Relaxed point defects in Cu2InGaS4 (I-42m)

Each is one defect in a periodic cell, named by the atoms that it adds and removes. Nearby atoms may have rearranged, and its site needn't be the most stable one. Unless it was free, the lattice is the bulk crystal's, which may come from another functional.

One S vacancy (Cu12Ga6In6S23, charge -2), loosely relaxed in r2SCAN:
47
Lattice="2.7132 -8.1397 -5.3865 2.7132 8.1397 -5.3865 8.1397 -2.7132 5.3865" pbc="T T T"
In 5.429 -0.018 -10.699
Cu 5.421 -2.708 -8.039
S 6.716 -4.16 -6.794
S 9.599 -1.365 -6.766
S 4.083 -1.342 -6.795
S 4.145 4.2 -6.743
Ga 5.499 0.349 -5.725
Ga 5.433 -5.418 -5.369
In 8.042 -2.672 -5.281
Ga 10.796 0.002 -5.312
In 2.737 2.704 -5.308
Ga 5.512 5.393 -5.288
S 6.792 4.003 -4.097
S 6.775 -6.668 -3.966
S 9.572 -4.13 -3.955
S 6.629 -1.171 -4.005
S 9.513 1.304 -4.025
S 4.186 -4.137 -3.911
S 12.122 -1.288 -3.887
S 4.096 1.279 -3.88
S 4.198 6.726 -3.865
Cu 5.694 -8.223 -2.767
Cu 2.555 -5.214 -2.807
Cu 8.114 5.303 -2.76
Cu 5.496 -2.64 -2.667
Cu 8.151 -0.013 -2.746
Cu 5.443 2.743 -2.743
Cu 10.804 2.667 -2.728
Cu 8.175 -5.38 -2.614
Cu 10.832 -2.729 -2.623
Cu 2.706 -0.013 -2.647
S 9.381 -6.914 -1.39
S 6.93 -3.906 -1.42
S 3.987 -1.433 -1.391
S 9.437 -1.377 -1.399
S 1.423 1.433 -1.373
S 6.887 1.454 -1.433
S 9.44 3.979 -1.397
In 5.194 -5.938 -0.756
In 10.826 -5.43 0.009
Ga 8.156 -2.705 -0.01
In 5.48 -0.006 -0.017
Ga 8.122 2.727 0.015
S 9.4 -3.987 1.463
S 6.865 -1.447 1.459
S 9.395 1.457 1.453
Cu 8.136 -0.004 2.723

One S vacancy (Cu12Ga6In6S23, charge -1, atomic moments summing to 0.7 μB), relaxed in r2SCAN:
47
Lattice="2.7132 -8.1397 -5.3865 2.7132 8.1397 -5.3865 8.1397 -2.7132 5.3865" pbc="T T T"
In 5.421 0.003 -10.751
Cu 5.419 -2.692 -8.034
S 6.717 -4.143 -6.794
S 9.591 -1.321 -6.773
S 4.207 -1.221 -6.775
S 4.118 4.172 -6.771
In 7.735 2.261 -5.901
Ga 5.633 0.214 -5.474
Ga 5.426 -5.416 -5.39
In 2.73 -2.65 -5.416
In 8.104 -2.701 -5.299
Ga 10.815 0.046 -5.343
In 2.721 2.669 -5.329
Ga 5.476 5.39 -5.336
S 6.751 4.053 -4.059
S 6.756 -6.65 -3.96
S 4.187 -4.105 -3.958
S 9.487 1.303 -4.036
S 9.606 -4.139 -3.931
S 6.68 -1.271 -3.915
S 12.116 -1.272 -3.926
S 4.154 1.272 -3.908
S 4.166 6.713 -3.925
Cu 5.722 -8.306 -2.897
Cu 2.51 -5.125 -2.931
Cu 10.797 2.675 -2.754
Cu 2.712 -0.006 -2.692
Cu 8.158 -0.001 -2.705
Cu 5.444 2.75 -2.711
Cu 8.105 5.353 -2.741
Cu 8.171 -5.374 -2.624
Cu 5.471 -2.709 -2.615
Cu 10.858 -2.716 -2.617
S 9.422 -6.877 -1.406
S 6.846 -4.02 -1.372
S 3.976 -1.436 -1.407
S 9.406 -1.432 -1.39
S 1.439 1.436 -1.41
S 6.883 1.456 -1.42
S 9.425 3.984 -1.423
Ga 8.1 -2.75 0
In 5.456 -0.006 -0.01
Ga 8.15 2.718 0.018
S 9.407 -3.992 1.449
S 6.856 -1.442 1.454
S 9.428 1.452 1.454
Cu 8.141 0 2.703

One Ga vacancy (Cu12Ga5In6S24, charge -3), loosely relaxed in r2SCAN:
47
Lattice="2.7132 -8.1397 -5.3865 2.7132 8.1397 -5.3865 8.1397 -2.7132 5.3865" pbc="T T T"
In 5.417 0.009 -10.703
Cu 5.358 -2.699 -8.051
S 6.706 -4.132 -6.802
S 9.573 -1.286 -6.809
S 4.204 -1.207 -6.829
S 6.659 1.235 -6.832
S 4.142 4.14 -6.796
In 2.822 -2.598 -5.509
In 8.041 2.607 -5.49
Ga 5.417 -5.382 -5.392
Ga 10.835 0.008 -5.394
Ga 5.427 5.411 -5.382
In 8.021 -2.606 -5.285
In 2.813 2.6 -5.277
S 6.715 -6.703 -3.999
S 4.128 -4.123 -3.983
S 9.556 -4.141 -3.998
S 9.57 1.286 -3.966
S 6.718 4.141 -3.965
S 12.093 -1.254 -3.942
S 6.661 -1.216 -3.944
S 4.195 1.235 -3.932
S 4.164 6.687 -3.941
Cu 5.408 -8.091 -2.667
Cu 2.765 -5.438 -2.676
Cu 8.141 -5.421 -2.705
Cu 10.851 -2.769 -2.665
Cu 5.501 -2.711 -2.729
Cu 8.142 -0.058 -2.716
Cu 2.724 0.051 -2.718
Cu 5.376 2.704 -2.71
Cu 10.859 2.705 -2.691
Cu 8.139 5.425 -2.69
S 6.89 1.451 -1.453
S 9.412 -6.858 -1.417
S 6.871 -4.007 -1.395
S 3.978 -1.466 -1.445
S 9.431 -1.436 -1.397
S 1.415 1.431 -1.398
S 9.429 3.995 -1.41
In 5.429 0.004 -0.065
Ga 8.162 -2.725 -0.001
Ga 8.126 2.708 0.007
S 9.424 -4.005 1.424
S 6.857 -1.428 1.413
S 9.415 1.425 1.396
Cu 8.14 0.01 2.696

One Ga vacancy (Cu12Ga5In6S24, charge -2, atomic moments summing to 0.9 μB), loosely relaxed in r2SCAN:
47
Lattice="2.7132 -8.1397 -5.3865 2.7132 8.1397 -5.3865 8.1397 -2.7132 5.3865" pbc="T T T"
In 5.421 0.011 -10.717
Cu 5.345 -2.69 -8.045
S 6.697 -4.127 -6.813
S 9.57 -1.276 -6.817
S 4.198 -1.209 -6.813
S 6.647 1.224 -6.809
S 4.15 4.136 -6.803
In 2.804 -2.612 -5.5
In 8.044 2.614 -5.485
Ga 5.415 -5.395 -5.398
Ga 5.425 5.408 -5.376
In 8.032 -2.602 -5.304
In 2.818 2.606 -5.29
S 6.713 -6.699 -3.999
S 4.132 -4.129 -3.987
S 9.557 -4.139 -3.999
S 9.57 1.287 -3.967
S 6.716 4.14 -3.96
S 12.1 -1.256 -3.948
S 6.666 -1.225 -3.934
S 4.196 1.238 -3.923
S 4.158 6.692 -3.943
Cu 5.402 -8.075 -2.664
Cu 2.776 -5.445 -2.671
Cu 8.142 -5.416 -2.702
Cu 10.862 -2.776 -2.666
Cu 5.496 -2.706 -2.727
Cu 8.14 -0.065 -2.71
Cu 2.732 0.05 -2.715
Cu 5.372 2.7 -2.696
Cu 10.863 2.704 -2.689
S 9.409 -6.858 -1.425
S 6.866 -4.003 -1.404
S 3.974 -1.469 -1.439
S 9.436 -1.444 -1.41
S 1.418 1.43 -1.414
S 6.894 1.451 -1.443
S 9.432 3.998 -1.417
In 5.424 0 -0.056
Ga 8.123 -8.127 -0.009
Ga 8.154 -2.727 0.001
Ga 8.142 2.716 0.006
S 9.423 -4.004 1.421
S 6.859 -1.427 1.409
S 9.42 1.422 1.397
Cu 5.426 -2.71 2.697
Cu 8.139 0.014 2.697

One In vacancy (Cu12Ga6In5S24, charge -3), relaxed in r2SCAN:
47
Lattice="2.7132 -8.1397 -5.3865 2.7132 8.1397 -5.3865 8.1397 -2.7132 5.3865" pbc="T T T"
Cu 5.472 -2.688 -8.176
Cu 8.107 -0.06 -8.145
S 6.692 -4.145 -6.829
S 4.151 -1.283 -6.836
S 9.59 -1.246 -6.822
S 6.714 1.274 -6.834
S 4.188 4.146 -6.816
Ga 5.358 -5.499 -5.479
In 2.716 -2.729 -5.39
In 8.171 -2.724 -5.439
Ga 5.423 0.008 -5.42
In 8.127 2.699 -5.358
Ga 10.927 -0.077 -5.308
Ga 5.344 5.498 -5.307
S 6.694 -6.691 -3.972
S 4.173 -4.152 -3.971
S 9.572 -4.16 -3.977
S 6.713 -1.276 -3.989
S 12.192 -1.334 -4.037
S 4.145 1.266 -3.977
S 9.591 1.287 -3.956
S 6.708 4.159 -3.966
S 4.086 6.769 -4.048
Cu 2.673 -5.458 -2.766
Cu 10.89 -2.665 -2.773
Cu 8.145 -5.437 -2.707
Cu 5.437 -2.715 -2.693
Cu 8.148 0.006 -2.697
Cu 5.428 2.717 -2.699
Cu 2.68 0.046 -2.634
Cu 10.806 2.739 -2.612
Cu 8.165 5.371 -2.621
S 9.407 -6.868 -1.423
S 6.873 -3.993 -1.413
S 3.991 -1.458 -1.428
S 9.416 -1.462 -1.428
S 1.383 1.375 -1.359
S 6.858 1.428 -1.421
S 9.483 4.056 -1.347
Ga 8.222 2.791 -0.085
Ga 8.141 -2.71 0.033
In 5.409 -0.007 0.004
In 10.852 0.035 -0.015
S 9.422 -4 1.443
S 6.852 -1.44 1.444
S 9.383 1.429 1.412
Cu 8.197 -0.037 2.746

One In vacancy (Cu12Ga6In5S24, charge -2, atomic moments summing to 0.9 μB), relaxed in r2SCAN:
47
Lattice="2.7132 -8.1397 -5.3865 2.7132 8.1397 -5.3865 8.1397 -2.7132 5.3865" pbc="T T T"
Cu 5.474 -2.687 -8.17
Cu 8.107 -0.069 -8.139
Cu 5.377 2.679 -8.141
S 6.685 -4.149 -6.833
S 4.145 -1.289 -6.834
S 9.592 -1.254 -6.827
S 6.716 1.277 -6.83
S 4.175 4.15 -6.824
Ga 5.355 -5.496 -5.471
In 2.717 -2.727 -5.384
In 8.158 -2.73 -5.433
Ga 5.418 0.005 -5.42
In 8.135 2.706 -5.365
Ga 10.936 -0.074 -5.314
Ga 5.352 5.504 -5.324
S 6.693 -6.693 -3.97
S 4.168 -4.152 -3.966
S 9.573 -4.16 -3.981
S 6.712 -1.273 -3.993
S 12.19 -1.334 -4.029
S 4.146 1.271 -3.977
S 9.593 1.284 -3.962
S 6.704 4.162 -3.969
S 4.091 6.76 -4.035
Cu 10.895 -2.667 -2.77
Cu 8.151 -5.439 -2.705
Cu 5.436 -2.709 -2.694
Cu 8.149 0.01 -2.696
Cu 5.431 2.721 -2.696
Cu 2.674 0.06 -2.631
Cu 10.795 2.748 -2.608
Cu 8.172 5.365 -2.62
S 9.416 -6.871 -1.427
S 6.874 -3.993 -1.425
S 9.422 -1.459 -1.44
S 3.99 -1.446 -1.434
S 6.86 1.432 -1.426
S 1.369 1.363 -1.338
S 9.487 4.064 -1.334
Ga 8.216 2.785 -0.081
Ga 8.147 -2.711 0.015
In 5.413 0 0.001
In 10.849 0.023 -0.015
S 9.419 -3.994 1.438
S 6.858 -1.442 1.434
S 9.387 1.425 1.411
Cu 8.204 -0.043 2.752

One interstitial S atom (Cu12Ga6In6S25, charge -2), loosely relaxed in r2SCAN:
49
Lattice="2.7132 -8.1397 -5.3865 2.7132 8.1397 -5.3865 8.1397 -2.7132 5.3865" pbc="T T T"
Cu 5.407 2.744 -8.021
Cu 5.797 -2.383 -7.872
S 9.578 -1.207 -6.763
S 4.238 -1.142 -6.794
S 4.075 4.189 -6.841
S 6.708 -4.099 -6.655
S 6.788 1.479 -6.702
In 2.816 -2.636 -5.383
Ga 5.512 0.137 -5.373
Ga 5.313 5.49 -5.397
Ga 5.439 -5.485 -5.335
In 8.258 -2.745 -5.285
S 6.792 -6.794 -4.056
S 4.14 -4.185 -3.965
S 9.736 -4.229 -3.986
S 6.705 -1.261 -3.995
S 12.14 -1.208 -3.978
S 4.004 1.216 -4.022
S 9.534 1.379 -4.03
S 4.252 6.973 -3.986
S 6.298 4.127 -3.896
Cu 8.284 -5.575 -2.869
Cu 8.113 0.078 -2.762
Cu 5.449 -2.746 -2.745
Cu 10.902 -2.694 -2.739
Cu 2.637 -0.056 -2.703
Cu 5.065 2.684 -2.718
Cu 5.469 -7.944 -2.57
Cu 7.818 5.193 -2.438
S 7.012 -4.102 -1.77
S 6.696 1.527 -1.718
S 9.432 -1.416 -1.567
S 3.923 -1.513 -1.534
S 9.509 -6.808 -1.38
S 1.447 1.415 -1.409
S 9.309 3.833 -1.349
Ga 8.137 -2.767 -0.211
In 5.5 -0.159 -0.15
In 10.726 5.39 -0.062
Ga 8.159 -8.026 0.012
In 10.725 0.057 0.03
In 5.52 -4.953 0.1
Ga 8.064 2.269 0.09
S 7.647 0.101 0.914
S 6.256 -2.57 1
S 9.395 -3.979 1.335
S 9.937 1.773 1.607
Cu 8.099 -5.358 2.653
Cu 8.597 0.389 2.905

One interstitial S atom (Cu12Ga6In6S25, charge -1, atomic moments summing to 0.8 μB), loosely relaxed in r2SCAN:
49
Lattice="2.7132 -8.1397 -5.3865 2.7132 8.1397 -5.3865 8.1397 -2.7132 5.3865" pbc="T T T"
Cu 5.405 2.744 -8.031
Cu 5.777 -2.422 -7.839
S 4.218 -1.15 -6.781
S 9.58 -1.225 -6.763
S 4.072 4.183 -6.846
S 6.738 -4.129 -6.66
S 6.774 1.443 -6.737
In 2.797 -2.631 -5.355
Ga 5.504 0.134 -5.375
Ga 5.333 5.474 -5.426
Ga 5.442 -5.481 -5.325
In 8.25 -2.732 -5.275
S 6.775 -6.803 -4.026
S 4.142 -4.181 -3.961
S 9.71 -4.236 -3.974
S 6.697 -1.259 -3.991
S 12.135 -1.215 -3.972
S 4.015 1.237 -4.02
S 9.527 1.383 -4.031
S 4.216 6.9 -3.989
S 6.364 4.123 -3.914
Cu 8.252 -5.562 -2.839
Cu 8.112 0.081 -2.772
Cu 5.44 -2.735 -2.742
Cu 10.897 -2.705 -2.747
Cu 2.643 -0.036 -2.718
Cu 5.139 2.68 -2.736
Cu 5.444 -8.009 -2.599
Cu 7.869 5.213 -2.467
S 6.984 -4.091 -1.734
S 6.694 1.484 -1.68
S 9.432 -1.421 -1.582
S 3.914 -1.494 -1.541
S 9.489 -6.804 -1.37
S 1.451 1.415 -1.396
S 9.325 3.842 -1.37
Ga 8.146 -2.761 -0.211
In 5.483 -0.144 -0.109
Ga 8.149 -8.04 0.018
In 10.738 0.042 0.003
In 10.723 5.401 -0.048
In 5.49 -5.012 0.054
Ga 8.07 2.346 0.056
S 7.774 0.128 0.912
S 6.264 -2.421 0.991
S 9.377 -3.959 1.347
S 9.911 1.77 1.624
Cu 8.102 -5.363 2.641
Cu 8.571 0.401 2.924

One interstitial Cu atom (Cu13Ga6In6S24, charge +1), relaxed in r2SCAN:
49
Lattice="2.7132 -8.1397 -5.3865 2.7132 8.1397 -5.3865 8.1397 -2.7132 5.3865" pbc="T T T"
Cu 8.114 0.009 -8.071
Cu 5.479 -2.648 -8.006
S 6.704 -4.144 -6.801
S 4.14 -1.257 -6.794
S 9.555 -1.249 -6.809
S 6.677 1.274 -6.813
S 4.164 4.172 -6.837
In 2.72 -8.103 -5.389
Ga 5.394 -5.397 -5.392
In 8.122 -2.682 -5.374
Ga 5.44 -0.003 -5.371
Ga 10.838 0.013 -5.384
In 2.847 2.718 -5.369
In 8.12 2.694 -5.379
Ga 5.412 5.438 -5.385
S 4.141 -4.135 -3.952
S 12.128 -1.249 -3.96
S 6.698 4.169 -3.961
S 4.143 6.718 -3.964
S 6.65 -6.665 -3.935
S 9.548 -4.122 -3.93
S 6.702 -1.26 -3.923
S 4.162 1.243 -3.914
S 9.564 1.274 -3.936
Cu 5.372 2.774 -2.753
Cu 2.717 -5.417 -2.697
Cu 8.127 -5.43 -2.686
Cu 5.425 -2.713 -2.697
Cu 10.905 -2.728 -2.745
Cu 2.687 -0.006 -2.678
Cu 10.837 2.71 -2.687
Cu 8.129 0.012 -2.631
Cu 8.068 5.411 -2.624
S 3.964 -1.46 -1.457
S 1.434 1.463 -1.451
S 9.403 -6.871 -1.443
S 6.84 -4.01 -1.442
S 9.434 -1.468 -1.385
S 6.826 1.491 -1.39
S 9.426 4.02 -1.444
In 10.838 -5.437 -0.005
Ga 8.118 -2.814 0.007
In 5.265 0.016 0.004
Cu 8.129 0.032 0.006
Ga 8.137 2.835 0.01
S 9.409 -4.006 1.449
S 6.819 -1.458 1.402
S 9.448 1.495 1.415
Cu 8.135 0.009 2.644

One interstitial Ga atom (Cu12Ga7In6S24, charge +3), loosely relaxed in r2SCAN:
49
Lattice="2.7132 -8.1397 -5.3865 2.7132 8.1397 -5.3865 8.1397 -2.7132 5.3865" pbc="T T T"
Cu 8.082 0.001 -8.098
Cu 5.522 -2.637 -7.983
S 4.191 4.178 -6.88
S 6.739 -4.164 -6.822
S 4.136 -1.281 -6.793
S 9.557 -1.23 -6.848
S 6.653 1.249 -6.824
In 2.741 -8.064 -5.396
Ga 5.386 -5.365 -5.409
In 8.142 -2.667 -5.408
Ga 5.481 -0.061 -5.375
In 8.112 2.642 -5.401
Ga 5.413 5.424 -5.394
In 3.113 2.68 -5.344
S 4.136 -4.145 -3.96
S 12.127 -1.24 -3.972
S 6.73 4.161 -3.985
S 4.131 6.703 -3.992
S 6.604 -6.629 -3.913
S 9.539 -4.091 -3.898
S 6.737 -1.292 -3.912
S 9.574 1.265 -3.946
S 4.238 1.157 -3.849
Cu 10.972 -2.747 -2.777
Cu 5.396 2.781 -2.792
Cu 2.726 -5.434 -2.712
Cu 8.132 -5.446 -2.704
Cu 5.438 -2.742 -2.737
Cu 2.683 -0.026 -2.663
Cu 8.171 -0.011 -2.666
Cu 10.836 2.684 -2.697
Cu 8.038 5.398 -2.613
S 9.4 -6.871 -1.464
S 6.82 -4.049 -1.475
S 3.955 -1.52 -1.508
S 1.453 1.476 -1.483
S 9.46 4.054 -1.488
S 9.465 -1.443 -1.267
S 6.863 1.444 -1.281
Ga 8.127 -8.134 -0.017
In 10.84 -5.469 -0.011
Ga 8.108 -2.985 0.003
In 5.044 0.019 -0.01
Ga 8.161 0.007 0.027
Ga 8.166 3.003 0.019
S 6.81 -1.426 1.298
S 9.478 1.462 1.318
S 9.421 -4.038 1.469
Cu 8.13 0.02 2.667

One interstitial Ga atom (Cu12Ga7In6S24, charge +1), loosely relaxed in r2SCAN:
49
Lattice="2.7132 -8.1397 -5.3865 2.7132 8.1397 -5.3865 8.1397 -2.7132 5.3865" pbc="T T T"
Cu 5.409 -2.71 -8.064
S 6.721 -4.119 -6.845
S 4.187 -1.253 -6.815
S 6.664 1.348 -6.759
S 4.159 4.171 -6.828
S 9.475 -1.241 -6.436
Ga 5.378 -5.344 -5.461
Ga 5.429 0 -5.357
In 2.728 2.73 -5.387
Ga 10.912 0.066 -5.257
In 8.038 -2.826 -5.203
S 6.681 -6.524 -4.019
S 4.145 -4.121 -3.986
S 4.161 1.298 -3.957
S 6.679 4.079 -3.978
S 4.089 6.694 -3.983
S 9.615 -4.179 -3.882
S 12.178 -1.251 -3.9
S 6.69 -1.233 -3.892
S 9.606 1.33 -3.878
Cu 5.051 -7.75 -3.037
Cu 2.742 -5.371 -2.688
Cu 5.438 -2.726 -2.724
Cu 10.898 -2.709 -2.695
Cu 2.734 0.003 -2.748
Cu 8.155 0.033 -2.675
Cu 8.149 -5.439 -2.646
Cu 5.428 2.681 -2.647
S 3.993 -1.444 -1.519
S 9.474 -1.411 -1.484
S 1.468 1.433 -1.467
S 9.404 -6.907 -1.423
S 6.895 -3.961 -1.448
S 6.877 1.441 -1.399
S 9.458 3.954 -1.357
Ga 2.73 -2.687 -0.076
Ga 8.278 -2.737 -0.076
In 10.839 -10.763 -0.027
In 5.525 -5.445 -0.024
In 10.871 -5.424 -0.044
In 5.416 -0.022 -0.021
Ga 8.133 2.698 0.047
S 9.461 -4.005 1.397
S 7.057 -1.479 1.358
S 9.426 1.433 1.446
Ga 4.162 -1.305 2.037
Cu 5.839 -3.132 2.311
Cu 8.181 -5.367 2.709
Cu 8.154 -0.002 2.71

One interstitial In atom (Cu12Ga6In7S24, charge +3), loosely relaxed in r2SCAN:
49
Lattice="2.7132 -8.1397 -5.3865 2.7132 8.1397 -5.3865 8.1397 -2.7132 5.3865" pbc="T T T"
Cu 5.41 -2.635 -7.983
Cu 7.498 -0.57 -7.41
S 4.063 4.073 -6.933
S 6.716 -4.093 -6.82
S 9.543 -1.329 -6.659
S 4.128 -1.244 -6.744
S 6.584 1.307 -6.735
Ga 5.364 5.2 -5.549
Ga 5.474 -5.418 -5.428
In 2.776 -2.787 -5.339
Ga 5.338 0.023 -5.274
In 8.045 -2.813 -5.183
S 7.122 -6.618 -4.258
S 4.08 6.622 -4.063
S 6.705 4.161 -4.03
S 4.249 -4.212 -3.912
S 9.655 -4.118 -3.89
S 6.647 -1.255 -3.868
S 12.118 -1.291 -3.94
S 9.598 1.247 -3.947
S 4.123 1.329 -3.87
Cu 2.718 -5.435 -2.767
Cu 8.248 -5.431 -2.655
Cu 8.15 -0.041 -2.667
Cu 5.393 2.828 -2.735
Cu 5.434 -2.732 -2.576
Cu 10.872 -2.671 -2.624
Cu 2.748 -0.027 -2.644
S 7.084 1.728 -1.659
S 1.497 1.47 -1.46
S 9.455 4.111 -1.509
S 9.474 -6.907 -1.426
S 6.917 -4.039 -1.421
S 9.401 -1.445 -1.394
S 4 -1.418 -1.348
In 5.981 -0.008 -0.487
In 10.837 -10.714 -0.072
In 5.488 -5.491 -0.019
Ga 8.241 -2.829 0.017
In 10.818 -0.007 0.039
Ga 8.222 2.863 -0.01
Ga 8.212 -8.076 0.051
S 6.953 -1.39 1.365
S 9.447 1.542 1.419
S 9.496 -4.036 1.475
In 3.86 -0.802 1.518
Cu 5.422 -2.617 2.598
Cu 8.219 0.038 2.645
Cu 8.092 -5.384 2.652

One interstitial In atom (Cu12Ga6In7S24, charge +1), relaxed in r2SCAN:
49
Lattice="2.7132 -8.1397 -5.3865 2.7132 8.1397 -5.3865 8.1397 -2.7132 5.3865" pbc="T T T"
In 5.432 -0.018 -10.736
Cu 5.463 -2.696 -8.112
Cu 8.165 -0.001 -8.041
Cu 5.472 2.691 -8.038
S 6.713 -4.151 -6.88
S 4.22 4.187 -6.857
S 4.194 -1.302 -6.809
S 9.682 -1.21 -6.821
S 6.743 1.267 -6.784
Ga 5.352 -5.311 -5.452
In 8.124 -2.643 -5.512
In 2.825 2.648 -5.536
Ga 5.462 0.008 -5.388
In 8.178 2.679 -5.33
In 2.912 -2.549 -5.116
Ga 10.788 -0.076 -5.135
S 6.505 -6.667 -4.069
S 9.604 -4.085 -4.061
S 6.707 -1.299 -3.983
S 4.18 1.286 -3.982
S 6.733 4.185 -3.966
S 4.2 6.716 -3.952
S 4.205 -4.16 -3.864
S 12.173 -1.327 -3.855
S 9.498 1.243 -3.787
Cu 7.678 -4.93 -3.23
In 9.431 -6.947 -3.083
Cu 5.456 2.733 -2.758
Cu 10.874 -2.788 -2.67
Cu 5.405 -2.613 -2.651
Cu 2.686 0.176 -2.651
Cu 8.076 -0.085 -2.634
S 9.429 -1.506 -1.468
S 6.851 1.44 -1.499
S 6.787 -3.973 -1.449
S 3.968 -1.345 -1.433
S 1.347 1.517 -1.398
S 9.45 4.006 -1.439
S 9.132 -6.468 -0.7
Ga 8.246 -2.893 -0.081
Ga 8.156 2.693 -0.116
Ga 2.756 -2.687 -0.01
In 5.469 0.014 0.004
S 6.926 -1.678 1.283
S 9.571 1.455 1.285
S 9.458 -3.92 1.55
Cu 8.696 -0.484 2.063
Cu 8.15 -5.417 2.698
Cu 5.456 -2.711 2.705

One interstitial In atom (Cu12Ga6In7S24, charge +2, atomic moments summing to 0.8 μB), relaxed in r2SCAN:
49
Lattice="2.7132 -8.1397 -5.3865 2.7132 8.1397 -5.3865 8.1397 -2.7132 5.3865" pbc="T T T"
In 5.422 -0.024 -10.72
Cu 5.487 -2.692 -8.077
Cu 8.165 -0.012 -8.032
Cu 5.454 2.693 -8.035
S 6.734 -4.164 -6.855
S 4.192 4.18 -6.861
S 4.195 -1.295 -6.802
S 9.652 -1.244 -6.804
S 6.739 1.266 -6.802
In 8.113 -2.652 -5.465
In 2.829 2.644 -5.519
Ga 5.423 -5.346 -5.416
Ga 5.469 0.01 -5.388
In 8.163 2.677 -5.347
Ga 10.765 -0.094 -5.153
In 2.904 -2.568 -5.141
S 6.628 -6.733 -4.016
S 9.641 -4.09 -4.023
S 6.701 -1.286 -3.963
S 4.187 1.285 -3.974
S 6.733 4.182 -3.974
S 4.2 -4.194 -3.882
S 12.163 -1.317 -3.863
S 4.199 6.712 -3.944
S 9.5 1.251 -3.817
In 9.553 -6.901 -3.133
Cu 7.759 -4.98 -3.12
Cu 5.463 2.734 -2.757
Cu 5.372 -2.627 -2.698
Cu 2.646 0.173 -2.705
Cu 10.886 -2.756 -2.64
Cu 8.08 -0.054 -2.635
S 9.419 -1.473 -1.462
S 3.894 -1.393 -1.496
S 6.852 1.451 -1.475
S 9.462 4.022 -1.469
S 6.761 -3.928 -1.438
S 1.395 1.487 -1.357
S 9.117 -6.488 -0.779
Ga 8.214 -2.822 -0.078
In 5.397 -0.041 -0.136
Ga 8.181 2.735 -0.134
Ga 2.726 -2.712 -0.005
S 6.861 -1.561 1.319
S 9.564 1.484 1.321
S 9.422 -3.921 1.508
Cu 8.716 -0.485 2.116
Cu 8.152 -5.422 2.672
Cu 5.433 -2.71 2.703

S in place of one Cu atom (Cu11Ga6In6S25, charge +1), loosely relaxed in r2SCAN:
48
Lattice="2.7132 -8.1397 -5.3865 2.7132 8.1397 -5.3865 8.1397 -2.7132 5.3865" pbc="T T T"
Cu 5.407 -2.72 -8.075
S 9.567 -1.332 -6.866
S 6.675 -4.171 -6.836
S 4.117 -1.291 -6.838
S 6.853 1.06 -6.701
S 4.073 4.298 -6.72
Ga 5.418 -5.469 -5.425
In 8.14 -2.752 -5.407
In 13.496 -2.689 -5.416
Ga 5.383 -0.096 -5.355
Ga 10.825 -0.061 -5.424
In 8.13 2.741 -5.354
S 6.683 -6.713 -3.974
S 9.547 -4.206 -3.971
S 4.263 -3.98 -4.049
S 6.759 -1.267 -3.956
S 12.038 -1.333 -4.03
S 4.164 1.268 -3.971
S 9.594 1.255 -3.984
S 4.08 6.733 -3.956
S 6.661 4.155 -3.944
Cu 5.461 -8.204 -2.747
Cu 8.11 -5.455 -2.698
Cu 10.821 -2.755 -2.75
Cu 5.521 -2.657 -2.698
Cu 2.721 0 -2.699
Cu 8.174 0.015 -2.697
Cu 5.413 2.706 -2.676
S 3.008 -4.985 -2.092
S 9.382 -6.914 -1.472
S 9.399 -1.482 -1.468
S 1.423 1.424 -1.451
S 6.873 1.433 -1.454
S 9.418 3.943 -1.466
S 6.862 -4.008 -1.434
S 4.009 -1.425 -1.439
In 10.76 -5.432 -0.074
Ga 8.115 -2.72 -0.01
In 10.761 -0.101 0.035
In 5.449 0.016 -0.009
Ga 8.128 2.707 -0.021
Ga 2.76 -2.587 0.083
S 9.42 -3.975 1.418
S 6.859 -1.447 1.418
S 9.413 1.437 1.414
Cu 8.121 -5.432 2.62
Cu 5.448 -2.746 2.664
Cu 8.143 -0.005 2.666

S in place of one Ga atom (Cu12Ga5In6S25, charge +1), relaxed in r2SCAN:
48
Lattice="2.7132 -8.1397 -5.3865 2.7132 8.1397 -5.3865 8.1397 -2.7132 5.3865" pbc="T T T"
Cu 5.427 -2.728 -8.123
S 4.161 -1.295 -6.955
S 6.725 1.337 -6.985
S 6.688 -4.127 -6.792
S 9.561 -1.265 -6.825
S 4.147 4.14 -6.819
Ga 5.427 -5.433 -5.383
In 8.13 -2.677 -5.362
In 2.73 2.697 -5.373
In 8.11 2.689 -5.4
Ga 5.417 5.407 -5.383
S 5.443 0.027 -5.349
S 6.72 -6.694 -3.972
S 4.163 -4.121 -3.985
S 9.572 -4.149 -3.964
S 12.116 -1.261 -3.991
S 9.559 1.27 -3.962
S 6.69 4.135 -3.956
S 4.155 6.704 -3.981
S 6.703 -1.315 -3.793
S 4.128 1.305 -3.806
Cu 2.713 -5.389 -2.754
Cu 5.432 -8.121 -2.727
Cu 8.151 -5.43 -2.705
Cu 10.855 -2.733 -2.711
Cu 2.692 0.007 -2.662
Cu 8.167 -0.037 -2.658
Cu 8.119 5.42 -2.689
Cu 5.43 -2.754 -2.631
Cu 5.405 2.735 -2.635
S 9.418 -6.86 -1.444
S 6.879 -4.016 -1.416
S 3.976 -1.457 -1.412
S 9.439 -1.47 -1.411
S 6.873 1.435 -1.413
S 1.431 1.451 -1.426
S 9.411 3.979 -1.447
Ga 8.129 -8.119 -0.021
In 10.867 -5.4 -0.043
Ga 8.128 -2.726 0.018
In 5.434 -0.02 0.007
Ga 8.151 2.722 0
In 10.838 5.421 -0.016
S 9.429 -3.997 1.424
S 6.859 -1.451 1.443
S 9.408 1.422 1.428
Cu 8.141 -5.433 2.682
Cu 8.127 -0.002 2.693
